CsZn4NAs2 (P4/mmm)

CsZn4NAs2 was derived from CsZn4PAs2 (P4/mmm; itself a constructed crystal) by replacing P by N.

The DFT code relaxed the cell in PBEsol, with the DFT code's soft PAW datasets, plane waves to 420 eV, Gaussian smearing of 0.1 eV. A copy was also relaxed with the hybrid HSE06, the machine-learned potential PET-OMat-S and r2SCAN.

Computing times, on virtual CPUs of a shared AMD EPYC server
Method | k-points | One run
PBEsol | 9×9×4 | 37 s on 1 CPU
r2SCAN | 9×9×4 | 35 s on 1 CPU
HSE06 | 9×9×4 | 52 s on 8 CPUs
HSE12 | 9×9×4 | 55 s on 8 CPUs
PET-OMat-S | n/a | under 1 s on 1 CPU
One run is the wall time to compute the 8-atom cell from scratch, at fixed geometry with those k-points, plus any analysis of its bands, orbitals and charges, which differs between methods.

A machine-learned potential finds that this structure, once disturbed, distorts and gains at least 103 meV per atom.

The crystal is tetragonal (P4/mmm). Its primitive cell in extended XYZ format, in Å:
8
Lattice="3.9644 0 0 0 3.9644 0 0 0 10.0123" pbc="T T T"
N 0 0 5.006
Zn 0 1.982 3.697
Zn 0 1.982 6.315
Zn 1.982 0 3.697
Zn 1.982 0 6.315
As 1.982 1.982 2.293
As 1.982 1.982 7.719
Cs 0 0 0

Band gap (eV): PBEsol gives 0.00, HSE06 gives 0.54, r2SCAN gives 0.24
Formation energy (eV/atom): PBEsol gives −0.061, HSE06 gives −0.108, PET-OMat-S gives −0.086, r2SCAN gives −0.161
Volume per atom (Å³): PBEsol gives 19.67, HSE06 gives 20.66, PET-OMat-S gives 21.17, r2SCAN gives 20.37
Harmonic-mean electron mass (m_e): HSE06 gives 0.153
Harmonic-mean hole mass (m_e): HSE06 gives 0.29
Highest TO phonon at Γ (cm⁻¹): PBEsol gives 288, HSE06 gives 331, PET-OMat-S gives 281, r2SCAN gives 315

It has no band gap in PBEsol.

At 0 K, PBEsol finds it unstable, with imaginary vibration at the zone centre (down to 239i cm⁻¹).